Relaxed point defects in InTa3O9 (P21/m)

Each is one defect in a periodic cell, named by the atoms that it adds and removes. Nearby atoms may have rearranged, and its site needn't be the most stable one. Unless it was free, the lattice is the bulk crystal's, which may come from another functional.

Mn in place of one In atom (In7MnO72Ta24, charge -1, atomic moments summing to 4.8 μB), loosely relaxed in r2SCAN:
104
Lattice="-0.3054 7.3931 8.2737 0.3054 7.3931 -8.2737 -10.2526 7.3931 -0.0216" pbc="T T T"
O -8.299 14.341 -7.309
O -0.546 7.885 -6.573
O -5.643 10.567 -6.507
Ta -7.336 11.155 -5.784
Ta -7.389 14.752 -5.759
Ta -2.177 7.359 -5.743
Ta -2.185 11.133 -5.744
O -2.894 9.247 -5.649
O -6.59 12.936 -5.401
In -4.822 9.231 -4.647
Mn -9.944 16.653 -4.478
O -3.668 7.002 -4.372
O -8.784 11.453 -4.401
O -3.669 11.494 -4.371
O -8.761 14.335 -4.366
O -1.185 7.792 -3.906
O -6.291 10.688 -3.922
O -1.18 10.722 -3.902
O -6.281 15.16 -3.915
In -5.134 12.948 -3.672
In 0.004 5.523 -3.627
O -8.479 9.235 -2.918
O -3.376 9.246 -2.901
O -8.437 16.629 -2.888
O -1.937 5.542 -2.628
O -7.044 12.923 -2.631
O -1.941 12.95 -2.627
Ta -2.605 7.454 -2.532
Ta -7.723 11.028 -2.533
Ta -2.616 11.035 -2.527
Ta -7.724 14.845 -2.524
O -4.303 6.886 -1.781
O -9.424 11.608 -1.829
O -4.307 11.601 -1.776
O -9.421 14.277 -1.799
O -4.293 14.273 -1.786
O -9.416 18.981 -1.799
O -1.65 3.244 -1.016
O -6.784 7.843 -1.005
O -1.653 7.842 -0.997
O -6.784 10.632 -0.999
O -1.654 10.643 -1.001
O -6.764 15.215 -0.996
O -6.765 18.044 -0.989
O -9.669 9.239 -0.263
O -4.56 9.24 -0.19
O -9.676 16.632 -0.229
O -4.543 16.632 -0.207
Ta -5.102 3.69 0.002
Ta -0.001 3.684 -0.007
Ta -5.14 7.385 -0.004
Ta -0.004 7.391 -0.01
Ta -5.135 11.08 0.001
Ta -0.003 11.082 -0.01
Ta -5.107 14.774 0.004
O -5.692 5.541 0.189
O -0.561 5.545 0.164
O -5.692 12.936 0.191
O -0.561 12.933 0.163
O -3.478 4.148 1.014
O -3.474 6.95 0.983
O -8.604 11.526 0.97
O -3.474 11.541 0.983
O -8.605 14.331 0.964
O -3.478 14.343 1.018
O -8.605 18.929 0.969
O -0.854 3.204 1.708
O -5.968 7.893 1.772
O -0.822 7.91 1.771
O -5.962 10.579 1.774
O -0.826 10.577 1.771
O -5.953 15.299 1.766
Ta -2.514 7.334 2.503
Ta -7.688 11.114 2.516
Ta -2.518 11.159 2.506
Ta -7.648 14.709 2.489
O -8.318 9.236 2.638
O -3.186 9.247 2.609
O -8.307 16.627 2.596
O -1.753 5.552 2.895
O -6.895 12.927 2.871
O -1.749 12.941 2.898
In -5.134 9.232 3.598
In -10.233 16.642 3.614
O -3.96 7.011 3.884
O -9.066 11.516 3.906
O -3.958 11.49 3.887
O -9.089 14.399 3.874
O -1.47 7.799 4.359
O -6.585 10.696 4.359
O -1.468 10.701 4.362
O -6.596 15.165 4.351
In -0.307 5.537 4.643
In -5.44 12.947 4.601
O -3.681 9.246 5.353
O -7.349 12.939 5.643
Ta -2.914 7.459 5.743
Ta -2.921 11.031 5.744
Ta -8.037 14.835 5.739
Ta -8.021 11.021 5.75
O -9.735 14.256 6.443
O -4.602 11.605 6.49
O -1.954 7.851 7.259
Ta -0.307 7.395 8.263

Mn in place of one In atom (In7MnO72Ta24, charge +1, atomic moments summing to 2.9 μB), loosely relaxed in r2SCAN:
104
Lattice="-0.3054 7.3931 8.2737 0.3054 7.3931 -8.2737 -10.2526 7.3931 -0.0216" pbc="T T T"
Ta -4.779 11.041 -8.258
O -8.306 14.37 -7.298
O -0.591 7.839 -6.613
O -5.629 10.567 -6.481
Ta -2.16 11.11 -5.754
Ta -7.331 11.182 -5.782
Ta -2.194 7.345 -5.747
Ta -7.393 14.747 -5.745
O -2.868 9.236 -5.65
O -6.576 12.972 -5.412
In -4.805 9.202 -4.65
Mn -9.705 17.288 -4.667
O -3.717 7.01 -4.376
O -3.557 11.449 -4.383
O -8.768 11.495 -4.386
O -8.746 14.317 -4.386
O -1.22 7.673 -3.911
O -1.032 10.597 -3.865
O -6.234 10.755 -3.913
O -6.368 15.291 -3.943
In -0.046 5.59 -3.683
In -5.114 12.891 -3.671
O -8.657 16.732 -3.07
O -3.347 9.237 -2.908
O -8.473 9.281 -2.912
O -1.962 5.502 -2.608
Ta -7.7 11.078 -2.555
O -1.944 12.908 -2.618
O -7.056 12.987 -2.648
Ta -7.795 14.885 -2.578
Ta -2.607 7.437 -2.534
Ta -2.546 10.997 -2.519
O -4.325 6.854 -1.79
O -9.404 11.617 -1.774
O -4.248 11.577 -1.808
O -4.332 14.23 -1.797
O -9.458 14.28 -1.815
O -9.417 19.001 -1.8
O -6.806 15.229 -1.061
O -6.79 7.82 -0.988
O -1.673 7.811 -0.98
O -6.747 10.639 -1.043
O -1.639 10.607 -0.978
O -6.774 18.009 -0.993
O -1.634 3.239 -0.94
O -9.684 9.234 -0.225
O -4.556 9.206 -0.214
O -9.67 16.61 -0.222
O -4.578 16.597 -0.213
Ta -10.171 11.081 -0.065
Ta -5.061 11.053 -0.083
Ta -5.144 7.343 0.006
Ta -0.03 7.368 -0.007
Ta -5.155 14.728 -0.009
Ta -0.019 14.762 -0.002
Ta -10.244 18.45 0.004
O -5.689 5.501 0.198
O -0.563 5.508 0.245
O -5.715 12.89 0.172
O -0.549 12.907 0.157
O -3.412 4.09 0.991
O -3.49 6.906 0.999
O -8.547 11.535 0.953
O -3.466 11.513 0.976
O -8.609 14.335 0.96
O -3.54 14.333 1.025
O -8.585 18.936 0.964
O -5.91 10.546 1.74
O -5.984 15.295 1.747
O -5.997 7.913 1.761
O -0.839 7.886 1.779
O -0.826 10.559 1.787
O -0.656 3.117 1.99
Ta -7.514 11.182 2.438
Ta -2.524 7.305 2.509
Ta -2.536 11.13 2.521
Ta -7.675 14.769 2.475
O -3.185 9.206 2.627
O -8.479 9.344 2.647
O -8.319 16.661 2.607
O -1.74 5.514 2.924
O -1.792 12.904 2.879
O -6.916 12.956 2.898
In -10.256 16.64 3.626
In -5.106 9.228 3.655
O -9.184 11.506 3.832
O -3.993 6.976 3.896
O -3.989 11.428 3.906
O -9.099 14.432 3.876
O -6.664 10.705 4.329
O -1.485 7.756 4.375
O -1.468 10.685 4.385
O -6.62 15.199 4.354
In -0.334 5.713 4.703
In -5.416 12.955 4.654
O -3.676 9.221 5.385
O -7.393 12.934 5.611
Ta -8.032 14.897 5.745
Ta -2.955 7.437 5.764
Ta -2.889 11.01 5.795
Ta -8.017 11.067 5.797
O -9.733 14.283 6.433
O -4.597 11.563 6.509
O -1.965 7.824 7.252

Mn in place of one In atom (In7MnO72Ta24, charge +3, atomic moments summing to 1.1 μB), loosely relaxed in r2SCAN:
104
Lattice="-0.3054 7.3931 8.2737 0.3054 7.3931 -8.2737 -10.2526 7.3931 -0.0216" pbc="T T T"
Ta -4.765 11.02 -8.242
O -8.321 14.365 -7.286
O -0.63 7.832 -6.684
O -5.606 10.568 -6.445
Ta -2.259 7.327 -5.878
Ta -7.326 11.167 -5.788
Ta -2.163 11.152 -5.726
Ta -7.459 14.752 -5.715
O -2.828 9.219 -5.635
O -6.66 12.987 -5.36
In -4.777 9.272 -4.659
Mn -9.763 17.26 -4.658
O -0.362 8.248 -4.556
O -8.752 11.414 -4.383
O -3.585 11.436 -4.373
O -8.904 14.276 -4.367
O -3.537 7.042 -4.303
O -6.222 10.757 -3.88
O -6.429 15.221 -3.899
O -1.019 10.744 -3.835
In -0.018 5.353 -3.594
In -5.146 12.94 -3.621
O -8.614 16.706 -3.017
O -3.236 9.206 -2.918
O -8.444 9.252 -2.906
O -1.936 5.614 -2.614
O -1.961 12.939 -2.612
O -7.136 12.985 -2.63
Ta -7.655 11.039 -2.533
Ta -2.556 11.019 -2.481
Ta -7.854 14.898 -2.513
Ta -2.841 7.363 -2.363
O -9.409 11.583 -1.784
O -4.267 11.561 -1.792
O -9.529 14.265 -1.818
O -4.357 14.26 -1.818
O -9.4 18.977 -1.759
O -4.443 6.836 -1.693
O -6.83 7.818 -0.966
O -1.704 7.821 -0.977
O -6.752 10.636 -0.994
O -6.856 15.262 -1.012
O -6.755 18.026 -0.979
O -1.645 3.279 -0.942
O -1.657 10.628 -0.94
O -9.692 9.222 -0.213
O -4.578 9.186 -0.197
O -9.695 16.596 -0.193
O -4.573 16.599 -0.193
Ta -10.164 11.054 -0.084
Ta -0.079 7.334 0.011
Ta -5.06 11.015 -0.029
Ta -5.233 14.719 -0.043
Ta -10.226 18.419 0
Ta -5.275 7.341 0.155
O -5.714 12.897 0.163
O -0.559 12.909 0.168
O -5.721 5.508 0.285
O -0.573 5.493 0.277
O -8.618 14.339 0.946
O -3.53 14.291 0.941
O -3.412 4.098 1.011
O -3.54 6.96 1.023
O -8.561 11.526 0.96
O -3.467 11.541 1.009
O -8.582 18.937 0.973
O -0.861 7.902 1.782
O -6.063 7.955 1.842
O -5.929 10.55 1.766
O -0.814 10.584 1.837
O -5.949 15.273 1.756
O -0.658 3.096 2.046
Ta -7.676 14.761 2.449
Ta -2.55 7.36 2.52
Ta -7.565 11.165 2.46
Ta -2.516 11.17 2.539
O -8.283 16.648 2.605
O -8.498 9.306 2.682
O -3.197 9.27 2.668
O -1.778 5.558 2.91
O -6.906 12.947 2.865
O -1.77 12.988 2.948
In -10.243 16.648 3.624
In -5.136 9.205 3.705
O -9.147 11.502 3.85
O -4.028 7.037 3.905
O -3.956 11.509 3.94
O -9.07 14.431 3.866
O -6.622 10.696 4.345
O -1.489 7.781 4.384
O -1.451 10.744 4.425
O -6.526 15.158 4.363
In -5.463 12.919 4.541
In -0.332 5.669 4.652
O -3.671 9.262 5.413
O -7.371 12.926 5.608
Ta -7.981 14.876 5.708
Ta -2.943 7.444 5.774
Ta -2.927 11.028 5.808
Ta -8.015 11.055 5.804
O -9.715 14.245 6.397
O -4.59 11.616 6.552
O -1.957 7.839 7.265
Ta -10.53 14.699 8.146

Mn in place of one In atom (In7MnO72Ta24, charge +3, atomic moments summing to 0.8 μB), loosely relaxed in HSE06:
104
Lattice="-0.3054 7.3931 8.2737 0.3054 7.3931 -8.2737 -10.2526 7.3931 -0.0216" pbc="T T T"
O -8.345 14.399 -7.266
O -0.655 7.839 -6.677
O -5.623 10.57 -6.447
Ta -2.276 7.32 -5.883
Ta -7.325 11.17 -5.781
Ta -2.152 11.136 -5.721
Ta -7.463 14.762 -5.71
O -2.844 9.207 -5.611
O -6.679 12.997 -5.367
Mn -9.738 17.276 -4.667
O -0.312 8.24 -4.614
In -4.777 9.289 -4.634
O -8.75 11.417 -4.37
O -3.571 11.425 -4.355
O -8.926 14.29 -4.367
O -3.534 7.029 -4.29
O -6.221 10.779 -3.89
O -6.453 15.251 -3.917
O -1.013 10.695 -3.849
In -0.023 5.343 -3.606
In -5.145 12.926 -3.636
O -8.62 16.719 -3.035
O -3.221 9.196 -2.901
O -8.415 9.257 -2.899
O -7.123 13 -2.656
O -1.926 5.61 -2.625
O -1.937 12.933 -2.63
Ta -2.538 11.016 -2.49
Ta -7.661 11.055 -2.529
Ta -7.863 14.903 -2.522
Ta -2.843 7.355 -2.359
O -4.228 11.541 -1.775
O -9.394 11.582 -1.775
O -9.511 14.274 -1.804
O -4.344 14.258 -1.811
O -4.428 6.842 -1.669
O -9.373 18.976 -1.737
O -1.628 3.296 -0.959
O -6.822 7.797 -0.976
O -1.691 7.8 -0.988
O -1.635 10.645 -0.953
O -6.73 10.656 -1.019
O -6.853 15.253 -1.037
O -6.74 18.041 -1.007
O -9.721 9.226 -0.207
O -4.6 9.182 -0.18
O -9.712 16.596 -0.183
O -4.602 16.595 -0.192
Ta -10.161 11.051 -0.072
Ta -5.248 14.706 -0.051
Ta -0.079 7.329 0.013
Ta -5.049 11.004 -0.033
Ta -10.221 18.413 0.003
Ta -5.074 18.4 0.033
O -5.7 12.894 0.146
Ta -5.28 7.328 0.159
O -0.531 12.911 0.172
O -5.703 5.501 0.289
O -0.553 5.495 0.271
O -3.554 14.301 0.949
O -3.419 4.057 1.033
O -3.559 6.968 1.048
O -8.563 11.515 0.963
O -3.477 11.525 1.029
O -8.631 14.359 0.967
O -8.588 18.922 0.99
O -5.943 10.567 1.745
O -5.974 15.265 1.733
O -6.084 7.948 1.831
O -0.885 7.89 1.772
O -0.83 10.589 1.829
O -0.653 3.119 2.038
Ta -2.553 7.359 2.525
Ta -7.557 11.175 2.454
Ta -2.517 11.16 2.544
Ta -7.677 14.78 2.452
O -8.297 16.656 2.626
O -8.513 9.331 2.688
O -3.213 9.264 2.689
O -1.799 5.549 2.914
O -6.919 12.956 2.86
O -1.794 12.982 2.941
In -10.238 16.65 3.646
In -5.134 9.207 3.728
O -4.033 7.026 3.921
O -9.151 11.51 3.857
O -9.066 14.439 3.88
O -3.959 11.504 3.957
O -6.627 10.694 4.323
O -1.494 7.782 4.373
O -1.451 10.742 4.416
O -6.529 15.173 4.351
In -5.464 12.92 4.512
In -0.331 5.69 4.634
O -3.652 9.256 5.421
O -7.354 12.927 5.584
Ta -7.977 14.875 5.709
Ta -2.947 7.433 5.77
Ta -2.927 11.032 5.81
Ta -8.018 11.063 5.793
O -9.703 14.26 6.409
O -4.568 11.603 6.575
O -1.956 7.815 7.254
Ta -10.539 14.697 8.148

Mn in place of one In atom (In7MnO72Ta24, charge +2, atomic moments summing to 2.1 μB), loosely relaxed in HSE06:
104
Lattice="-0.3054 7.3931 8.2737 0.3054 7.3931 -8.2737 -10.2526 7.3931 -0.0216" pbc="T T T"
Ta -4.765 11.023 -8.251
O -8.32 14.355 -7.293
O -0.634 7.809 -6.784
O -5.613 10.557 -6.469
Ta -2.186 7.399 -5.878
Ta -7.307 11.148 -5.78
Ta -2.166 11.167 -5.732
Ta -7.513 14.717 -5.694
O -2.871 9.253 -5.635
O -6.638 12.959 -5.389
In -4.781 9.24 -4.647
Mn -9.799 17.22 -4.596
O -8.744 11.396 -4.373
O -3.584 11.461 -4.359
O -8.852 14.245 -4.356
O -3.53 7.061 -4.308
O -0.676 8.341 -4.276
O -6.223 10.718 -3.903
O -6.424 15.208 -3.928
O -1.03 10.776 -3.846
In -5.14 12.939 -3.672
In 0.001 5.369 -3.604
O -8.616 16.688 -3.023
O -8.408 9.23 -2.917
O -3.235 9.227 -2.908
O -1.916 5.608 -2.634
O -1.952 12.947 -2.645
O -7.08 12.955 -2.648
Ta -7.651 11.032 -2.533
Ta -2.569 11.037 -2.48
Ta -7.842 14.867 -2.548
Ta -2.811 7.375 -2.399
O -9.381 11.553 -1.776
O -4.248 11.556 -1.763
O -9.489 14.232 -1.816
O -4.326 14.265 -1.817
O -4.387 6.869 -1.683
O -9.353 18.937 -1.741
O -6.825 15.225 -1.06
O -1.63 3.282 -0.979
O -6.814 7.783 -1.009
O -1.673 7.802 -1.007
O -6.734 10.637 -1.01
O -1.635 10.639 -0.967
O -6.732 18.026 -1.007
O -9.688 9.211 -0.249
O -4.605 9.191 -0.173
O -9.701 16.575 -0.203
O -4.589 16.603 -0.205
Ta -10.173 11.022 -0.073
Ta -10.238 22.084 -0.115
Ta -0.067 7.315 -0.018
Ta -5.065 11.018 -0.017
Ta -5.204 14.718 -0.049
Ta -10.213 18.4 -0.009
O -0.515 12.882 0.125
O -0.546 5.475 0.247
Ta -5.289 7.348 0.16
O -5.683 12.899 0.157
O -5.694 5.505 0.261
O -8.624 14.331 0.939
O -3.417 4.09 1.011
O -3.557 6.983 1.031
O -8.577 11.482 0.966
O -3.474 11.537 1.023
O -3.542 14.353 0.989
O -8.586 18.895 0.996
O -0.87 7.887 1.737
O -5.983 15.259 1.724
O -6.094 7.931 1.828
O -5.953 10.551 1.751
O -0.828 10.589 1.819
O -0.696 3.097 2.032
Ta -7.682 14.745 2.433
Ta -2.539 7.39 2.496
Ta -7.59 11.121 2.464
Ta -2.505 11.202 2.541
O -8.296 16.626 2.613
O -8.553 9.281 2.697
O -3.203 9.289 2.665
O -6.943 12.913 2.84
O -1.799 5.575 2.89
O -1.767 13.014 2.934
In -10.23 16.666 3.636
In -5.139 9.175 3.675
O -4.024 7.044 3.891
O -9.154 11.464 3.861
O -3.953 11.541 3.939
O -9.069 14.403 3.852
O -1.485 7.801 4.338
O -6.63 10.644 4.311
O -6.528 15.114 4.328
O -1.451 10.756 4.399
In -5.459 12.965 4.474
In -0.341 5.668 4.621
O -3.658 9.271 5.386
O -7.338 12.897 5.569
Ta -2.944 7.453 5.735
Ta -8.003 14.839 5.695
Ta -7.998 11.038 5.782
Ta -2.93 11.044 5.79
O -9.703 14.215 6.363
O -4.566 11.609 6.56
O -1.917 7.827 7.181

Mn in place of one In atom (In7MnO72Ta24, charge +1, atomic moments summing to 2.9 μB), loosely relaxed in HSE06:
104
Lattice="-0.3054 7.3931 8.2737 0.3054 7.3931 -8.2737 -10.2526 7.3931 -0.0216" pbc="T T T"
Ta -4.768 11.036 -8.253
O -8.321 14.392 -7.285
O -0.62 7.824 -6.625
O -5.644 10.575 -6.488
Ta -7.333 11.176 -5.775
Ta -7.387 14.753 -5.751
Ta -2.206 7.346 -5.747
Ta -2.157 11.106 -5.732
O -2.881 9.233 -5.628
O -6.595 12.974 -5.418
Mn -9.691 17.31 -4.656
In -4.807 9.199 -4.634
O -3.723 7.005 -4.366
O -3.559 11.448 -4.371
O -8.768 11.502 -4.376
O -8.746 14.332 -4.386
O -6.362 15.294 -3.958
O -1.237 7.661 -3.923
O -1.038 10.611 -3.875
O -6.239 10.752 -3.925
In -0.048 5.609 -3.714
In -5.115 12.886 -3.683
O -8.635 16.74 -3.071
O -3.331 9.232 -2.901
O -8.459 9.282 -2.91
O -7.046 12.992 -2.671
O -1.944 5.498 -2.628
Ta -7.699 11.084 -2.56
O -1.941 12.91 -2.628
Ta -7.789 14.884 -2.585
Ta -2.608 7.429 -2.541
Ta -2.538 10.997 -2.526
O -4.313 6.851 -1.789
O -9.379 11.606 -1.756
O -4.23 11.568 -1.802
O -4.319 14.237 -1.783
O -9.439 14.292 -1.81
O -9.391 18.996 -1.781
O -6.736 10.656 -1.061
O -6.796 15.222 -1.08
O -1.62 3.255 -0.953
O -6.785 7.799 -1.008
O -1.667 7.788 -0.995
O -1.628 10.622 -0.989
O -6.756 18.025 -1.006
O -9.706 9.235 -0.216
O -4.575 9.204 -0.219
O -9.692 16.608 -0.21
O -4.596 16.596 -0.203
Ta -5.057 11.048 -0.087
Ta -10.162 11.083 -0.064
Ta -5.145 7.337 0
Ta -0.032 7.365 -0.01
Ta -5.162 14.723 -0.007
Ta -0.027 14.761 0
Ta -10.242 18.447 0.004
O -5.668 5.499 0.192
O -0.544 5.508 0.24
O -5.7 12.888 0.164
O -0.53 12.908 0.154
O -3.411 4.065 1.014
O -3.502 6.922 1.01
O -8.55 11.523 0.966
O -3.475 11.491 0.99
O -3.561 14.344 1.039
O -8.62 14.354 0.974
O -8.593 18.92 0.982
O -6.011 7.905 1.741
O -5.916 10.551 1.728
O -6.008 15.288 1.737
O -0.862 7.878 1.766
O -0.843 10.566 1.78
O -0.654 3.115 2.011
Ta -7.506 11.178 2.438
Ta -2.529 7.309 2.511
Ta -2.541 11.122 2.526
Ta -7.681 14.773 2.48
O -3.203 9.203 2.645
O -8.335 16.661 2.626
O -8.475 9.357 2.657
O -1.762 5.517 2.919
O -1.814 12.902 2.874
O -6.929 12.957 2.891
In -10.262 16.644 3.634
In -5.105 9.234 3.677
O -9.183 11.508 3.831
O -3.993 6.971 3.908
O -3.983 11.432 3.921
O -9.096 14.423 3.886
O -6.658 10.712 4.32
O -6.626 15.203 4.345
O -1.485 7.753 4.367
O -1.472 10.675 4.371
In -0.346 5.734 4.707
In -5.414 12.953 4.65
O -3.658 9.222 5.39
O -7.383 12.933 5.595
Ta -8.035 14.893 5.734
Ta -2.961 7.435 5.761
Ta -2.878 11.016 5.793
Ta -8.012 11.071 5.796
O -9.728 14.288 6.432
O -4.569 11.552 6.527
O -1.959 7.808 7.238

Mn in place of one In atom (In7MnO72Ta24, atomic moments summing to 3.9 μB), relaxed in HSE06:
104
Lattice="-0.3054 7.3931 8.2737 0.3054 7.3931 -8.2737 -10.2526 7.3931 -0.0216" pbc="T T T"
O -8.321 14.377 -7.283
O -0.606 7.831 -6.623
O -5.653 10.584 -6.501
Ta -2.177 11.113 -5.754
Ta -7.334 11.183 -5.772
Ta -2.189 7.349 -5.737
Ta -7.401 14.768 -5.745
O -2.893 9.231 -5.631
O -6.601 12.972 -5.416
Mn -9.784 17.153 -4.677
In -4.81 9.223 -4.632
O -3.706 6.992 -4.361
O -8.774 11.498 -4.375
O -3.596 11.456 -4.366
O -8.743 14.331 -4.368
O -1.223 7.688 -3.919
O -1.081 10.615 -3.91
O -6.257 10.742 -3.928
O -6.331 15.25 -3.946
In -0.031 5.596 -3.676
In -5.129 12.905 -3.685
O -8.53 16.688 -2.973
O -3.336 9.231 -2.9
O -8.457 9.275 -2.91
O -1.916 12.909 -2.651
O -7.036 12.969 -2.661
O -1.941 5.503 -2.628
Ta -7.765 14.897 -2.557
Ta -2.61 7.431 -2.538
Ta -2.565 11.011 -2.526
Ta -7.713 11.083 -2.544
O -4.308 6.867 -1.778
O -9.393 11.596 -1.763
O -4.237 11.561 -1.769
O -4.294 14.241 -1.78
O -9.423 14.278 -1.8
O -9.393 18.978 -1.767
O -1.632 3.242 -0.977
O -6.786 7.818 -1.007
O -1.657 7.792 -1.003
O -1.628 10.627 -1.004
O -6.748 10.655 -1.042
O -6.773 15.21 -1.048
O -6.755 18.042 -1.018
O -9.697 9.224 -0.232
O -4.581 9.216 -0.191
O -9.694 16.606 -0.207
O -4.58 16.609 -0.207
Ta -5.151 7.356 0.002
Ta -0.022 7.36 -0.014
Ta -10.208 11.061 -0.04
Ta -5.101 11.056 -0.033
Ta -5.13 14.741 -0.002
Ta -0.017 14.753 -0.014
Ta -10.241 18.444 -0.009
Ta -5.1 18.443 0.004
O -5.673 5.514 0.188
O -0.546 5.511 0.212
O -5.689 12.907 0.174
O -0.536 12.907 0.156
O -3.444 4.087 1.005
O -3.505 6.935 1.008
O -8.583 11.517 0.98
O -3.483 11.495 1.004
O -3.536 14.341 1.046
O -8.617 14.352 0.98
O -8.603 18.921 0.986
O -5.986 15.306 1.738
O -6.015 7.908 1.751
O -0.859 7.874 1.758
O -5.97 10.573 1.758
O -0.839 10.561 1.779
O -0.747 3.14 1.869
Ta -2.527 7.316 2.507
Ta -2.526 11.128 2.523
Ta -7.599 11.204 2.496
Ta -7.662 14.777 2.479
O -3.203 9.212 2.641
O -8.326 16.665 2.615
O -8.473 9.314 2.672
O -1.769 5.52 2.899
O -1.793 12.908 2.883
O -6.906 12.974 2.878
In -5.123 9.247 3.642
In -10.245 16.637 3.637
O -3.978 6.968 3.903
O -3.966 11.442 3.915
O -9.103 11.562 3.888
O -9.088 14.453 3.876
O -6.621 10.714 4.333
O -6.615 15.214 4.342
O -1.475 7.755 4.353
O -1.469 10.671 4.368
In -0.303 5.663 4.649
In -5.417 12.94 4.635
O -3.655 9.217 5.375
O -7.356 12.951 5.607
Ta -2.939 7.428 5.743
Ta -8.027 14.882 5.731
Ta -2.891 11.012 5.773
Ta -8.027 11.063 5.765
O -9.719 14.271 6.427
O -4.574 11.564 6.512
O -1.95 7.804 7.231

Mn in place of one In atom (In7MnO72Ta24, charge -1, atomic moments summing to 4.8 μB), relaxed in HSE06:
104
Lattice="-0.3054 7.3931 8.2737 0.3054 7.3931 -8.2737 -10.2526 7.3931 -0.0216" pbc="T T T"
Ta -4.797 11.083 -8.269
O -8.311 14.359 -7.291
O -0.57 7.873 -6.584
O -5.663 10.572 -6.516
Ta -7.34 11.15 -5.779
Ta -7.382 14.753 -5.758
Ta -2.182 7.36 -5.737
Ta -2.189 11.132 -5.738
O -2.903 9.247 -5.628
O -6.606 12.933 -5.406
In -4.824 9.232 -4.634
Mn -9.929 16.648 -4.474
O -3.674 6.999 -4.363
O -8.782 11.46 -4.389
O -3.673 11.499 -4.361
O -8.76 14.348 -4.357
O -1.197 7.776 -3.914
O -6.297 10.683 -3.933
O -1.192 10.73 -3.913
O -6.278 15.157 -3.924
In -5.135 12.948 -3.692
In 0.001 5.528 -3.637
O -8.466 9.235 -2.912
O -3.357 9.245 -2.897
O -8.397 16.629 -2.87
O -7.03 12.92 -2.652
O -1.928 5.539 -2.643
O -1.93 12.952 -2.642
Ta -2.609 7.447 -2.534
Ta -7.721 11.032 -2.538
Ta -2.615 11.041 -2.532
Ta -7.714 14.836 -2.525
O -4.289 6.89 -1.771
O -9.408 11.604 -1.822
O -4.291 11.594 -1.767
O -9.401 14.287 -1.792
O -4.275 14.283 -1.773
O -9.397 18.973 -1.792
O -1.638 3.258 -1.033
O -6.777 7.824 -1.017
O -1.643 7.824 -1.015
O -6.776 10.649 -1.013
O -1.642 10.661 -1.018
O -6.755 15.194 -1.005
O -6.755 18.065 -1.002
O -9.688 9.24 -0.252
O -4.582 9.239 -0.189
O -9.697 16.633 -0.225
O -4.564 16.632 -0.197
Ta -0.003 3.686 -0.009
Ta -5.139 7.383 -0.004
Ta -0.004 7.392 -0.012
Ta -5.134 11.081 -0.002
Ta -0.002 11.082 -0.012
Ta -5.106 14.774 0.007
O -5.674 5.542 0.186
O -0.541 5.546 0.156
O -5.674 12.936 0.186
O -0.541 12.933 0.156
O -3.494 4.136 1.033
O -3.482 6.968 0.997
O -8.618 11.51 0.987
O -3.483 11.522 0.996
O -8.615 14.349 0.98
O -3.493 14.354 1.037
O -8.615 18.911 0.985
O -0.88 3.22 1.692
O -5.977 7.882 1.764
O -0.84 7.902 1.757
O -5.973 10.59 1.765
O -0.844 10.584 1.759
O -5.973 15.294 1.758
Ta -2.515 7.34 2.507
Ta -7.682 11.114 2.516
Ta -2.519 11.152 2.509
Ta -7.653 14.717 2.495
O -8.291 9.235 2.643
O -3.2 9.247 2.626
O -8.327 16.628 2.615
O -1.77 5.554 2.891
O -6.912 12.932 2.868
O -1.769 12.939 2.892
In -5.135 9.232 3.609
In -10.238 16.64 3.629
O -3.956 7.008 3.895
O -9.065 11.506 3.916
O -3.955 11.491 3.898
O -9.088 14.394 3.886
O -1.473 7.801 4.348
O -6.583 10.7 4.349
O -1.47 10.698 4.35
O -6.603 15.173 4.341
In -0.306 5.538 4.635
In -5.441 12.945 4.581
O -3.665 9.245 5.357
O -7.335 12.944 5.622
Ta -2.913 7.453 5.739
Ta -8.013 11.03 5.749
Ta -2.919 11.035 5.739
Ta -8.034 14.834 5.735
O -4.583 11.594 6.504
O -9.717 14.262 6.452
O -1.943 7.835 7.244
Ta -0.309 7.395 8.264
